Relaxed structures from a DFT study of interstitial O near the interface of amorphous SiO2 on amorphous InGaZnO4

They can include metastable forms and reference structures, such as a clean host or a free molecule. Learned potentials proposed many of the starting structures, and made any amorphous part.

A periodic cell (Ga20In20O151Si35Zn20, charge -1, net moment 1 μB), relaxed in HSE06:
246
Lattice="11 0 0 0 11 0 0 0 26.3236" pbc="T T T"
O 7.628 10.097 0.018
Si 9.303 10.086 0.122
O 6.786 2.033 0.376
O 9.81 0.536 0.474
Zn 0.434 5.812 0.539
O 1.475 7.556 0.459
Zn 8.915 2.154 0.564
O 4.698 3.8 0.588
Ga 6.353 0.286 0.665
O 2.164 2.522 0.701
O 9.557 6.26 0.746
O 2.218 10.538 0.766
In 5.492 5.899 0.998
O 6.315 7.986 1.3
O 9.839 9.033 1.257
Zn 3.077 3.839 1.926
In 8.427 7.469 1.94
Ga 0.719 8.598 1.968
O 7.293 5.58 2.137
In 1.942 0.967 2.184
O 9.133 3.209 2.158
O 1.056 4.759 2.179
O 6.261 10.921 2.444
Zn 5.195 9.211 2.605
O 4.297 5.372 2.699
Ga 10.744 3.604 2.877
O 2.388 8.179 2.897
O 10.734 7.367 3.091
O 0.782 10.228 3.101
O 3.708 10.652 3.228
O 0.521 2.018 3.333
O 6.023 2.811 3.258
O 3.187 2.383 3.377
Zn 7.883 2.484 3.382
Zn 3.647 6.958 3.719
O 8.082 8.503 3.75
Ga 5.541 4.484 3.8
Zn 0.827 5.936 3.87
Zn 7.55 10.334 3.862
In 5.049 1.101 3.962
Ga 2.356 9.674 4.003
O 8.625 0.889 4.241
O 6.874 5.637 4.292
O 5.102 8.182 4.278
O 10.37 4.506 4.521
In 10.706 0.603 4.639
In 9.911 8.148 4.813
O 2.411 6.114 4.974
Zn 6.809 7.435 5.04
Ga 2.588 2.169 5.139
O 6.234 10.853 5.252
O 1.763 0.544 5.364
In 8.453 4.919 5.44
O 4.697 4.445 5.455
O 7.33 3.162 5.669
O 2.648 9.017 5.687
O 10.463 9.852 5.721
O 4.259 1.771 5.867
Zn 5.028 9.35 5.931
O 8.641 6.929 5.957
O 0.211 7.057 6.129
O 1.886 3.512 6.243
In 7.957 1.247 6.344
O 10.139 1.838 6.322
Zn 10.898 3.628 6.318
Ga 3.142 4.944 6.304
Ga 1.938 7.514 6.492
Ga 5.685 3.52 6.742
O 6.235 7.976 6.986
In 2.001 10.483 7.198
O 9.491 4.765 7.342
O 3.019 6.36 7.462
Ga 10.01 6.655 7.509
O 8.158 10.555 7.53
Ga 4.502 0.968 7.618
O 6.125 1.832 7.612
Zn 10.031 9.851 7.609
O 4.268 10.143 7.561
O 6.584 4.917 7.713
O 3.998 3.857 7.917
Ga 7.533 8.872 7.922
O 2.751 1.234 8.192
O 1.636 8.633 8.18
Zn 10.375 1.659 8.336
O 9.226 8.159 8.312
Zn 5.697 6.626 8.403
O 0.334 10.979 8.443
O 8.494 2.226 8.467
Ga 2.403 2.993 8.467
Ga 7.979 4.025 8.609
O 0.579 3.254 8.757
O 0.36 6.189 8.8
Ga 6.817 1.47 9.388
In 2.295 6.973 9.394
O 4.36 7.638 9.515
Ga 10.783 4.689 9.64
O 6.835 9.106 9.624
O 5.034 0.707 9.694
In 4.741 9.625 9.685
Zn 4.828 4.074 9.815
O 6.625 3.293 9.937
O 8.95 4.877 9.953
Zn 0.934 9.646 9.957
O 3.121 3.01 10.269
O 6.3 6.132 10.452
O 3.494 5.559 10.572
O 7.666 0.717 10.842
O 2.863 10.116 10.761
In 8.351 9.688 10.89
O 10.312 10.335 10.855
In 3.176 1.111 11.001
O 1.386 7.999 11.096
Ga 7.938 5.834 11.227
O 0.529 4.969 11.32
Ga 4.779 6.734 11.319
O 9.776 2.49 11.454
Zn 2.364 4.286 11.519
O 8.988 7.263 11.689
In 7.745 2.659 11.791
Ga 10.596 0.88 11.851
O 1.295 1.56 11.996
O 4.74 8.469 12.088
In 0.129 6.907 12.342
O 5.737 2.501 12.369
Zn 10.568 3.837 12.612
O 7.615 4.626 12.585
In 2.69 8.915 12.721
O 7.568 9.479 12.803
O 3.624 1.138 13.077
O 4.571 5.701 13.083
O 9.941 0.034 13.426
O 2.194 6.856 13.383
O 2.459 4.168 13.457
Zn 8.509 7.907 13.534
Ga 5.749 9.199 13.531
Si 5.133 1.541 13.554
O 5.94 0.131 13.673
Zn 7.92 0.203 13.713
O 10.259 5.496 13.662
O 10.402 8.377 13.719
O 1.374 10.112 13.786
In 5.972 4.222 13.887
Si 3.119 5.62 13.894
In 1.917 2.06 13.988
O 8.239 2.093 14.004
O 10.871 2.691 14.15
Si 10.838 9.866 14.168
O 6.664 7.788 14.425
O 4.08 9.242 14.527
O 5.138 2.543 14.791
Si 9.476 2.547 14.967
Si 9.761 5.452 15.195
O 8.654 6.638 15.414
O 9.095 4.023 15.533
O 6.351 5.317 15.515
O 3.4 5.651 15.487
Si 7.009 6.737 15.625
O 10.353 10.026 15.728
O 2.118 2.006 15.961
Si 4.056 9.714 16.088
O 9.73 1.555 16.212
O 0.019 5.697 16.159
O 5.369 10.632 16.29
O 2.743 10.522 16.547
O 7.891 10.796 16.491
Si 9.498 0.025 16.664
Si 3.574 5.136 17.014
Si 2.463 1.018 17.15
O 4.373 3.758 17.065
O 6.662 7.39 17.058
O 4.242 8.476 17.093
Si 6.503 0.214 17.253
O 6.3 1.81 17.417
O 2.078 4.974 17.637
Si 0.566 5.543 17.654
Si 4.946 2.552 17.943
Si 5.266 7.509 17.873
O 3.774 1.442 18.021
O 4.441 6.132 17.959
O 1.25 0.982 18.22
O 9.917 10.812 18.199
O 0.573 7.038 18.282
O 10.571 4.604 18.527
O 6.456 10.551 18.725
Si 10.909 0.766 19.061
O 10.064 2.127 19.317
O 5.739 8.092 19.316
O 5.333 3.133 19.409
O 2.603 8.153 19.607
Si 1.159 7.43 19.72
Si 10.311 3.64 19.799
Si 5.885 9.612 19.898
O 3.093 4.037 20.422
O 4.371 9.978 20.358
O 0.273 0.082 20.469
O 0.168 8.449 20.484
O 1.344 6.078 20.57
O 0.628 3.579 20.716
Si 4.673 3.879 20.661
O 9.082 4.192 20.731
O 5.231 5.387 20.866
Si 3.334 8.86 20.877
Si 1.767 4.624 21.101
O 6.791 9.778 21.212
Si 0.604 9.768 21.331
O 4.04 7.684 21.749
O 2.178 9.628 21.702
O 4.928 3.022 22
Si 5.003 6.43 22.08
Si 8.784 4.037 22.32
O 6.479 6.965 22.406
O 7.487 3.124 22.559
O 6.115 0.856 22.749
O 1.929 4.763 22.688
O 10.817 9.837 22.713
Si 6.77 10.38 22.737
O 8.896 8.059 22.893
Si 6.073 2.44 22.97
O 10.125 3.461 22.997
O 8.508 5.462 23.133
O 8.333 10.605 23.136
O 4.365 5.597 23.333
Si 7.799 6.957 23.294
Si 9.449 9.49 23.456
O 6.035 9.393 23.749
Si 2.905 5.132 23.908
O 5.68 2.787 24.497
Si 10.592 3.465 24.556
O 2.34 6.445 24.674
O 0.754 2.37 24.772
O 2.947 3.782 24.812
O 7.485 7.063 24.881
O 3.014 0.997 25.039
O 9.773 9.447 25.024
O 10.951 4.938 25.125
O 2.901 9.144 25.073
O 9.171 3.201 25.321
Si 2.254 2.413 25.407
In 8.696 5.292 25.56
In 6.061 8.603 25.609
Si 2.729 7.638 25.713
Si 3.213 10.571 25.843
Si 5.938 3.287 26.018
O 6.778 4.683 25.986
O 4.263 7.27 26.192
O 4.832 10.454 26.263

A periodic cell (Ga20In20O151Si35Zn20, charge -1, net moment 1 μB), relaxed in HSE06:
246
Lattice="11 0 0 0 11 0 0 0 26.3236" pbc="T T T"
Si 8.991 10.002 0.131
O 6.65 2.038 0.342
O 4.6 3.754 0.517
O 1.656 7.485 0.513
Ga 6.167 0.306 0.644
Zn 0.512 5.831 0.598
Zn 8.794 2.076 0.668
In 5.344 5.803 0.739
O 9.485 0.373 0.762
O 2.164 2.449 0.769
O 2.055 10.359 0.819
O 9.682 6.38 1.113
O 9.256 8.783 1.141
O 5.978 8.079 1.302
O 7.254 5.637 1.449
Zn 3.108 3.857 1.966
In 7.904 7.499 2.014
Ga 1.359 8.699 1.979
In 2.021 0.968 2.241
O 9.174 3.297 2.169
O 1.137 4.74 2.178
O 6.212 10.927 2.428
O 4.397 5.426 2.646
Zn 4.946 9.252 2.575
Ga 10.815 3.596 2.885
O 3.008 8.464 2.854
O 0.327 7.56 3.104
O 6.13 2.902 3.213
O 0.949 10.226 3.163
O 0.55 1.996 3.332
O 3.699 10.923 3.264
O 3.226 2.52 3.435
Zn 7.984 2.545 3.468
Ga 5.695 4.601 3.73
Zn 3.887 6.988 3.8
O 8.173 8.542 3.793
Zn 7.57 10.364 3.781
Zn 0.981 5.91 3.893
In 5.171 1.226 3.965
O 8.695 0.894 4.224
O 7.082 5.718 4.162
Ga 2.495 9.86 4.162
O 5.283 8.262 4.363
O 10.498 4.54 4.513
In 10.094 8.159 4.645
In 10.766 0.61 4.662
O 2.581 6.153 4.958
Zn 6.954 7.456 5.111
Ga 2.687 2.209 5.176
O 6.339 10.953 5.254
O 1.875 0.559 5.397
O 4.862 4.54 5.42
In 8.553 4.96 5.42
O 7.449 3.176 5.622
O 2.764 9.037 5.735
O 10.531 9.843 5.682
O 4.373 1.857 5.891
O 8.816 6.972 5.897
Zn 5.206 9.405 5.973
O 0.338 7.065 6.073
In 8.019 1.231 6.325
O 10.223 1.859 6.318
O 1.99 3.559 6.277
Zn 10.985 3.654 6.339
Ga 3.293 4.979 6.297
Ga 2.041 7.524 6.493
Ga 5.789 3.539 6.701
O 6.364 7.984 7.034
O 9.58 4.792 7.32
In 2.12 10.498 7.257
Ga 10.116 6.692 7.446
O 3.124 6.383 7.464
O 6.238 1.864 7.604
Zn 10.127 9.852 7.564
O 4.378 10.185 7.567
O 8.248 10.577 7.563
Ga 4.608 1.013 7.651
O 6.688 4.931 7.685
O 4.106 3.889 7.899
Ga 7.651 8.886 7.97
O 2.843 1.277 8.191
O 1.707 8.642 8.181
Zn 10.455 1.667 8.333
O 9.343 8.17 8.307
Ga 2.481 3.045 8.43
Zn 5.776 6.64 8.418
O 0.414 10.99 8.43
O 8.589 2.245 8.475
Ga 8.06 4.038 8.6
O 0.651 3.278 8.746
O 0.45 6.202 8.761
Ga 6.931 1.48 9.384
In 2.361 6.992 9.393
O 4.426 7.666 9.518
Ga 10.843 4.722 9.615
O 5.126 0.732 9.678
O 6.918 9.102 9.655
In 4.829 9.646 9.709
Zn 4.912 4.089 9.812
O 6.708 3.303 9.932
O 9.012 4.917 9.936
Zn 0.981 9.653 9.954
O 3.191 3.04 10.245
O 6.326 6.114 10.448
O 3.534 5.58 10.565
O 2.922 10.142 10.74
O 10.366 10.355 10.836
O 7.734 0.717 10.864
In 8.423 9.677 10.933
In 3.211 1.14 10.974
O 1.428 8.021 11.094
Ga 7.978 5.838 11.217
O 0.569 4.993 11.308
Ga 4.813 6.746 11.32
O 9.814 2.521 11.445
Zn 2.404 4.296 11.497
O 9.011 7.279 11.687
Ga 10.625 0.905 11.827
In 7.783 2.671 11.802
O 1.327 1.586 11.97
O 4.768 8.48 12.085
In 0.164 6.916 12.338
O 5.761 2.502 12.354
Zn 10.623 3.85 12.609
O 7.636 4.643 12.582
In 2.711 8.934 12.717
O 7.596 9.466 12.827
O 3.644 1.141 13.054
O 4.576 5.703 13.086
O 9.957 0.045 13.388
O 2.465 4.165 13.436
O 2.205 6.862 13.374
Si 5.151 1.539 13.537
Ga 5.761 9.2 13.539
Zn 8.527 7.887 13.555
O 5.951 0.127 13.658
Zn 7.932 0.204 13.686
O 10.283 5.502 13.661
O 10.424 8.386 13.697
O 1.383 10.135 13.781
In 5.979 4.219 13.869
Si 3.118 5.617 13.886
In 1.934 2.047 13.976
O 8.249 2.085 13.981
O 10.883 2.684 14.146
Si 10.843 9.88 14.146
O 6.649 7.775 14.421
O 4.072 9.247 14.512
O 5.153 2.537 14.776
Si 9.482 2.536 14.952
Si 9.751 5.439 15.182
O 8.64 6.63 15.385
O 9.079 4.011 15.501
O 6.345 5.297 15.507
O 3.357 5.635 15.484
Si 6.992 6.721 15.615
O 10.31 10.024 15.692
O 2.109 1.974 15.95
Si 4.034 9.697 16.081
O 9.708 1.541 16.2
O 10.978 5.667 16.184
O 5.341 10.621 16.285
O 7.858 10.793 16.517
O 2.719 10.494 16.554
Si 9.468 0.01 16.655
O 4.315 3.719 17.032
Si 3.517 5.1 17.006
O 6.634 7.358 17.05
O 4.214 8.437 17.06
Si 2.436 0.993 17.151
Si 6.461 0.197 17.273
O 6.257 1.792 17.453
O 2.026 4.937 17.643
Si 0.507 5.492 17.684
Si 5.226 7.462 17.848
Si 4.897 2.545 17.949
O 4.398 6.089 17.942
O 3.735 1.424 18.036
O 1.216 0.963 18.211
O 9.908 10.76 18.178
O 0.502 6.984 18.315
O 10.511 4.55 18.558
O 6.377 10.505 18.73
Si 10.878 0.723 19.053
O 10.003 2.063 19.297
O 5.675 8.028 19.297
O 5.261 3.187 19.393
O 2.526 8.054 19.664
Si 10.245 3.563 19.821
Si 1.057 7.379 19.764
Si 5.812 9.539 19.887
O 3.046 4.159 20.424
O 4.299 9.895 20.365
O 0.248 0.053 20.465
O 0.077 8.432 20.49
O 1.162 6.035 20.642
O 0.589 3.481 20.702
Si 4.619 3.924 20.661
O 9.028 4.058 20.789
O 5.259 5.39 20.936
Si 3.262 8.79 20.914
Si 1.664 4.585 21.111
O 6.738 9.638 21.188
Si 0.53 9.738 21.346
O 2.1 9.568 21.729
O 3.968 7.63 21.806
O 4.811 3.006 21.965
Si 4.937 6.387 22.172
Si 8.669 4 22.38
O 6.029 0.808 22.495
O 7.356 3.099 22.637
O 1.77 4.638 22.706
O 6.339 6.955 22.683
O 10.719 9.825 22.712
Si 6.67 10.338 22.669
Si 5.939 2.349 22.907
O 8.43 5.465 23.045
O 8.792 8.054 22.989
O 8.22 10.595 23.096
O 9.976 3.447 23.157
O 4.206 5.488 23.327
Si 7.763 6.891 23.419
Si 9.346 9.508 23.47
O 5.864 9.455 23.72
Si 2.757 5.037 23.896
O 5.425 2.453 24.442
O 2.168 6.373 24.626
Si 10.386 3.555 24.724
O 2.782 3.717 24.846
O 0.527 2.439 25.002
O 7.526 7.042 25.03
O 2.766 9.103 25.009
O 9.676 9.587 25.038
O 2.695 0.905 25.067
O 10.73 5.028 25.305
Si 2.074 2.374 25.477
O 9.001 3.268 25.535
O 6.507 4.576 25.483
In 5.956 8.608 25.548
Si 2.711 7.57 25.574
Si 3.023 10.5 25.841
Si 5.774 3.191 25.851
O 4.269 7.187 25.874
In 8.412 5.264 26.046
O 7.356 10.156 26.145
O 4.612 10.481 26.291

A periodic cell (Ga20In20O151Si35Zn20, charge -2), relaxed in HSE06:
246
Lattice="11 0 0 0 11 0 0 0 26.3236" pbc="T T T"
O 7.612 10.123 0.032
Si 9.266 10.042 0.144
O 6.779 1.961 0.365
In 8.449 4.787 0.375
O 4.682 3.687 0.519
Zn 0.441 5.863 0.549
O 1.472 7.624 0.496
O 9.872 0.415 0.637
Zn 8.896 1.934 0.602
Ga 6.279 0.234 0.717
O 2.166 2.525 0.739
In 5.361 5.784 0.732
O 2.127 10.544 0.765
O 9.631 6.226 1.101
O 9.765 8.934 1.24
O 6.205 8.089 1.279
O 7.089 5.564 1.769
Ga 0.598 8.727 1.812
In 8.137 7.451 1.865
Zn 3.06 3.871 1.959
O 9.082 3.302 2.078
In 1.979 1.002 2.221
O 1.09 4.744 2.195
Zn 5.012 9.091 2.524
O 6.153 10.852 2.489
O 4.343 5.363 2.625
O 3.15 8.34 2.668
Ga 10.752 3.61 2.839
O 0.865 10.142 3.078
O 0.391 1.95 3.196
O 6.068 2.832 3.218
O 0.226 7.514 3.189
O 3.555 10.952 3.325
Zn 7.92 2.497 3.432
O 3.125 2.552 3.446
Ga 5.682 4.569 3.676
O 8.181 8.474 3.704
Zn 3.864 6.923 3.756
Ga 2.478 9.567 3.849
Zn 7.536 10.283 3.81
Zn 0.963 5.871 3.858
In 5.094 1.156 3.978
O 8.644 0.861 4.16
O 6.996 5.635 4.346
O 5.261 8.221 4.401
O 10.426 4.488 4.505
In 10.718 0.609 4.635
In 10.025 8.125 4.731
O 2.533 6.162 4.955
Zn 6.926 7.423 5.083
Ga 2.642 2.231 5.186
O 6.328 10.919 5.277
O 4.782 4.462 5.385
O 1.673 0.722 5.477
In 8.515 4.916 5.486
O 7.404 3.123 5.624
O 2.583 9.074 5.601
O 10.356 9.873 5.685
O 4.309 1.802 5.893
O 8.756 6.954 5.957
Zn 5.172 9.379 5.968
O 0.296 7.059 6.124
In 7.963 1.186 6.299
O 10.109 1.858 6.305
O 1.951 3.584 6.322
Zn 10.948 3.621 6.317
Ga 3.266 4.989 6.289
Ga 2.017 7.543 6.451
Ga 5.755 3.521 6.672
O 6.329 7.976 7.055
In 2.049 10.523 7.158
O 9.566 4.774 7.357
O 3.12 6.416 7.438
Ga 10.082 6.687 7.488
O 4.308 10.159 7.53
Ga 4.563 0.988 7.646
O 6.189 1.851 7.602
Zn 10.06 9.872 7.582
O 8.169 10.594 7.639
O 6.658 4.907 7.678
O 4.075 3.891 7.9
Ga 7.608 8.872 7.992
O 2.809 1.254 8.227
O 1.707 8.664 8.154
Zn 10.411 1.664 8.309
O 9.31 8.179 8.341
Ga 2.445 3.033 8.405
Zn 5.741 6.618 8.4
O 0.374 10.989 8.418
O 8.554 2.238 8.509
Ga 8.017 4.021 8.617
O 0.618 3.252 8.767
O 0.418 6.199 8.796
Ga 6.914 1.451 9.364
In 2.336 6.997 9.366
O 4.401 7.65 9.521
Ga 10.812 4.699 9.617
O 5.105 0.701 9.666
O 6.877 9.076 9.683
In 4.785 9.631 9.673
Zn 4.876 4.071 9.793
O 6.667 3.282 9.935
O 8.979 4.902 9.95
Zn 0.969 9.657 9.917
O 3.161 3.037 10.24
O 6.303 6.101 10.448
O 3.498 5.581 10.561
O 2.902 10.128 10.744
O 10.35 10.339 10.839
O 7.703 0.707 10.87
In 3.182 1.131 10.944
In 8.399 9.674 10.921
O 1.406 8.019 11.086
Ga 7.952 5.834 11.222
O 0.538 4.979 11.313
Ga 4.787 6.737 11.31
O 9.792 2.507 11.459
Zn 2.377 4.292 11.489
O 8.994 7.268 11.695
Ga 10.607 0.891 11.824
In 7.76 2.668 11.782
O 1.308 1.57 11.97
O 4.745 8.46 12.1
In 0.147 6.911 12.328
O 5.75 2.5 12.361
Zn 10.596 3.845 12.613
O 7.623 4.633 12.586
In 2.694 8.93 12.705
O 7.581 9.464 12.826
O 3.629 1.136 13.035
O 4.563 5.689 13.083
O 9.949 0.038 13.397
O 2.448 4.161 13.433
O 2.193 6.856 13.376
Si 5.131 1.532 13.532
Ga 5.748 9.193 13.536
Zn 8.518 7.889 13.554
O 5.936 0.123 13.662
Zn 7.918 0.207 13.669
O 10.275 5.503 13.669
O 10.413 8.38 13.707
O 1.376 10.123 13.79
In 5.964 4.209 13.869
Si 3.107 5.61 13.882
In 1.926 2.043 13.968
O 8.238 2.082 13.987
O 10.875 2.684 14.15
Si 10.835 9.874 14.155
O 6.648 7.772 14.426
O 4.071 9.256 14.524
O 5.126 2.528 14.775
Si 9.472 2.535 14.952
Si 9.748 5.436 15.191
O 8.639 6.626 15.402
O 9.069 4.009 15.504
O 6.342 5.293 15.503
O 3.36 5.625 15.481
Si 6.99 6.716 15.618
O 10.317 10.028 15.707
O 2.12 1.982 15.944
Si 4.042 9.708 16.091
O 9.71 1.548 16.205
O 10.979 5.649 16.192
O 5.352 10.626 16.308
O 7.868 10.795 16.532
O 2.731 10.51 16.568
Si 9.476 0.021 16.666
O 4.349 3.731 17.043
Si 3.53 5.099 17.005
O 6.631 7.354 17.053
O 4.218 8.447 17.069
Si 2.446 1.012 17.155
Si 6.475 0.201 17.292
O 6.27 1.796 17.471
O 2.041 4.914 17.638
Si 0.53 5.493 17.686
O 4.394 6.101 17.945
Si 5.228 7.472 17.858
O 3.743 1.445 18.045
Si 4.914 2.557 17.971
O 1.225 0.99 18.213
O 9.916 10.797 18.193
O 0.568 7.003 18.275
O 10.535 4.581 18.589
O 6.413 10.513 18.751
Si 10.892 0.757 19.068
O 10.035 2.104 19.33
O 5.691 8.042 19.3
O 5.281 3.197 19.414
O 2.58 8.09 19.643
Si 1.117 7.402 19.727
Si 10.277 3.604 19.866
Si 5.849 9.546 19.909
O 0.12 8.45 20.435
O 4.34 9.923 20.382
O 0.263 0.071 20.472
O 3.079 4.138 20.47
O 1.229 6.057 20.596
O 0.627 3.522 20.737
Si 4.657 3.934 20.697
O 9.071 4.112 20.83
Si 3.298 8.813 20.915
O 5.27 5.412 20.954
Si 1.708 4.624 21.14
O 6.779 9.627 21.21
Si 0.553 9.74 21.326
O 2.123 9.585 21.712
O 4.002 7.657 21.802
O 4.89 3.026 22
Si 4.972 6.418 22.196
Si 8.731 4.032 22.436
O 6.112 0.818 22.469
O 7.448 3.076 22.646
O 1.809 4.762 22.725
O 6.378 6.979 22.681
O 10.731 9.772 22.682
Si 6.72 10.341 22.689
Si 6.029 2.351 22.916
O 8.421 5.458 23.117
O 8.812 7.995 23.069
O 8.269 10.554 23.146
O 10.055 3.475 23.163
O 4.245 5.551 23.369
Si 7.747 6.862 23.537
Si 9.387 9.444 23.485
O 5.886 9.526 23.766
Si 2.775 5.135 23.948
O 5.552 2.443 24.461
Si 10.586 3.526 24.702
O 2.244 6.494 24.666
O 0.692 2.334 24.836
O 2.88 3.788 24.843
O 9.789 9.509 25.037
O 2.955 1.005 25.056
O 7.386 7.088 25.096
O 2.846 9.174 25.062
O 0.153 4.895 25.262
Si 2.192 2.416 25.443
O 9.239 3.209 25.576
O 6.7 4.489 25.625
In 6.001 8.616 25.566
Si 2.682 7.673 25.691
Si 5.872 3.131 25.895
Si 3.147 10.588 25.857
O 4.221 7.256 26.094
O 4.753 10.46 26.3

A periodic cell (Ga20In20O151Si35Zn20, charge -2), relaxed in HSE06:
246
Lattice="11 0 0 0 11 0 0 0 26.3236" pbc="T T T"
Si 9.382 10.156 0.152
O 6.867 2.044 0.298
O 1.501 7.617 0.447
O 9.93 0.592 0.539
O 4.685 3.596 0.543
Zn 0.447 5.873 0.49
Zn 8.962 2.159 0.555
Ga 6.409 0.31 0.684
O 2.095 2.573 0.732
In 5.288 5.682 0.722
O 9.642 6.388 0.829
O 2.272 10.57 0.813
O 9.862 9.091 1.297
O 6.291 8.364 1.354
O 7.14 5.773 1.5
In 8.256 7.568 1.859
Zn 2.991 3.849 1.992
Ga 0.737 8.621 1.967
O 9.092 3.304 2.144
In 1.861 1.012 2.17
O 1.063 4.785 2.213
O 6.317 0.086 2.48
O 4.279 5.353 2.625
Zn 5.144 9.306 2.617
O 2.474 8.24 2.841
Ga 10.715 3.659 2.876
O 0.817 10.268 3.121
O 10.861 7.431 3.155
O 0.463 2.056 3.331
O 6.042 2.886 3.255
O 3.779 10.667 3.298
O 3.157 2.374 3.387
Zn 7.885 2.475 3.355
Zn 3.684 6.976 3.649
Ga 5.598 4.584 3.738
O 8.096 8.517 3.75
Zn 7.553 10.347 3.844
Zn 0.86 5.952 3.875
In 5.077 1.175 3.953
Ga 2.394 9.688 3.985
O 8.64 0.908 4.234
O 6.976 5.659 4.223
O 5.112 8.196 4.303
O 10.374 4.537 4.54
In 10.712 0.618 4.649
In 9.916 8.155 4.805
O 2.454 6.158 4.959
Zn 6.816 7.427 5.009
Ga 2.6 2.194 5.155
O 6.266 10.903 5.269
O 1.756 0.594 5.396
O 4.74 4.511 5.418
In 8.453 4.938 5.451
O 7.342 3.167 5.695
O 2.611 9.05 5.685
O 10.427 9.873 5.731
O 4.289 1.838 5.873
Zn 5.066 9.374 5.913
O 8.656 6.954 5.991
O 0.224 7.072 6.148
O 1.906 3.551 6.25
In 7.947 1.235 6.328
O 10.139 1.856 6.329
Zn 10.903 3.644 6.305
Ga 3.181 4.979 6.276
Ga 1.954 7.524 6.469
Ga 5.69 3.525 6.701
O 6.245 7.982 6.986
In 2.001 10.498 7.198
O 9.496 4.776 7.359
O 3.028 6.378 7.456
Ga 10.012 6.677 7.512
O 4.279 10.157 7.538
Ga 4.518 0.98 7.607
O 6.134 1.841 7.621
Zn 10.026 9.874 7.617
O 8.146 10.575 7.575
O 6.579 4.917 7.721
O 4.014 3.881 7.9
Ga 7.543 8.87 7.92
O 2.769 1.25 8.187
O 1.655 8.651 8.199
Zn 10.383 1.675 8.328
O 9.238 8.181 8.343
Ga 2.416 3.015 8.439
Zn 5.696 6.627 8.38
O 0.341 10.996 8.449
O 8.506 2.228 8.483
Ga 7.982 4.023 8.599
O 0.595 3.265 8.756
O 0.355 6.207 8.818
Ga 6.841 1.457 9.377
In 2.297 6.975 9.386
O 4.369 7.632 9.512
Ga 10.781 4.694 9.63
O 6.831 9.082 9.624
O 5.047 0.696 9.694
In 4.743 9.62 9.656
Zn 4.848 4.077 9.788
O 6.634 3.28 9.942
Zn 0.945 9.636 9.945
O 8.95 4.86 9.962
O 3.138 3.011 10.252
O 6.295 6.109 10.462
O 3.485 5.561 10.566
O 7.676 0.697 10.844
O 2.874 10.108 10.754
In 8.359 9.663 10.869
O 10.32 10.309 10.854
In 3.19 1.108 10.976
O 1.392 7.992 11.107
Ga 7.935 5.814 11.23
O 0.527 4.955 11.319
Ga 4.775 6.723 11.312
O 9.784 2.471 11.457
Zn 2.366 4.273 11.502
O 8.993 7.237 11.693
Ga 10.601 0.858 11.839
In 7.752 2.649 11.776
O 1.302 1.538 11.984
O 4.731 8.443 12.1
In 0.133 6.886 12.342
O 5.746 2.472 12.369
Zn 10.582 3.817 12.612
O 7.617 4.607 12.591
In 2.686 8.902 12.714
O 7.565 9.452 12.784
O 3.629 1.113 13.061
O 4.559 5.671 13.084
O 9.946 0.013 13.418
O 2.448 4.14 13.444
O 2.186 6.832 13.388
Si 5.135 1.511 13.549
Zn 8.509 7.888 13.529
Ga 5.746 9.175 13.529
O 5.94 0.101 13.68
Zn 7.921 0.182 13.664
O 10.268 5.472 13.671
O 10.402 8.356 13.722
O 1.374 10.094 13.797
In 5.962 4.192 13.873
Si 3.106 5.59 13.89
In 1.92 2.026 13.977
O 8.238 2.06 13.989
O 10.872 2.663 14.151
Si 10.836 9.847 14.17
O 6.667 7.766 14.419
O 4.077 9.228 14.53
O 5.135 2.511 14.787
Si 9.47 2.514 14.956
Si 9.751 5.416 15.196
O 8.646 6.606 15.413
O 9.073 3.988 15.515
O 6.339 5.289 15.499
O 3.37 5.611 15.486
Si 7.001 6.705 15.614
O 10.342 10.006 15.727
O 2.126 1.968 15.95
Si 4.051 9.682 16.096
O 9.718 1.53 16.208
O 10.993 5.636 16.184
O 5.367 10.592 16.318
O 7.885 10.767 16.52
O 2.742 10.492 16.564
Si 9.491 0.002 16.672
O 4.358 3.713 17.041
Si 3.546 5.085 17.009
O 6.641 7.349 17.046
O 4.221 8.424 17.078
Si 2.461 0.993 17.154
Si 6.497 0.175 17.287
O 6.287 1.771 17.452
O 2.055 4.908 17.641
Si 0.547 5.495 17.678
Si 5.243 7.458 17.861
O 3.762 1.422 18.038
Si 4.934 2.533 17.956
O 4.417 6.082 17.95
O 1.242 0.967 18.215
O 9.922 10.792 18.204
O 0.592 7.008 18.259
O 10.546 4.59 18.582
O 6.461 10.499 18.751
Si 10.908 0.749 19.07
O 10.062 2.105 19.325
O 5.722 8.029 19.299
O 5.313 3.167 19.396
O 2.616 8.107 19.613
Si 1.158 7.409 19.705
Si 10.294 3.608 19.854
Si 5.901 9.531 19.911
O 0.165 8.448 20.432
O 4.395 9.92 20.382
O 0.281 0.07 20.476
O 3.106 4.102 20.451
O 1.29 6.06 20.564
O 0.639 3.543 20.731
Si 4.686 3.904 20.676
O 9.068 4.107 20.802
O 5.299 5.385 20.92
Si 3.341 8.812 20.892
Si 1.746 4.624 21.12
O 6.836 9.605 21.209
Si 0.601 9.739 21.321
O 2.174 9.593 21.69
O 4.031 7.639 21.768
O 4.925 2.991 21.973
Si 5.006 6.402 22.153
Si 8.746 4.027 22.408
O 6.16 0.784 22.465
O 6.425 6.984 22.592
O 7.467 3.076 22.661
O 1.863 4.776 22.702
O 10.809 9.768 22.694
Si 6.799 10.32 22.691
Si 6.052 2.318 22.905
O 10.089 3.498 23.115
O 8.456 5.467 23.1
O 8.869 8.03 23.051
O 8.348 10.576 23.124
O 4.303 5.532 23.333
Si 7.785 6.9 23.444
Si 9.463 9.473 23.502
O 6.022 9.463 23.782
Si 2.82 5.164 23.928
O 5.542 2.375 24.439
Si 10.64 3.625 24.645
O 2.373 6.566 24.608
O 0.697 2.393 24.812
O 2.918 3.826 24.848
O 7.451 7.054 25.029
O 9.869 9.544 25.049
O 2.962 1.053 25.073
O 0.301 4.983 25.127
O 2.95 9.218 25.093
Si 2.193 2.464 25.436
O 9.271 3.465 25.535
O 6.525 4.534 25.474
In 6.076 8.663 25.64
Si 2.741 7.708 25.697
Si 5.858 3.115 25.849
Si 3.244 10.646 25.871
In 8.336 5.247 26.156
O 4.268 7.293 26.187
O 7.723 10.207 26.315
O 4.859 10.566 26.263
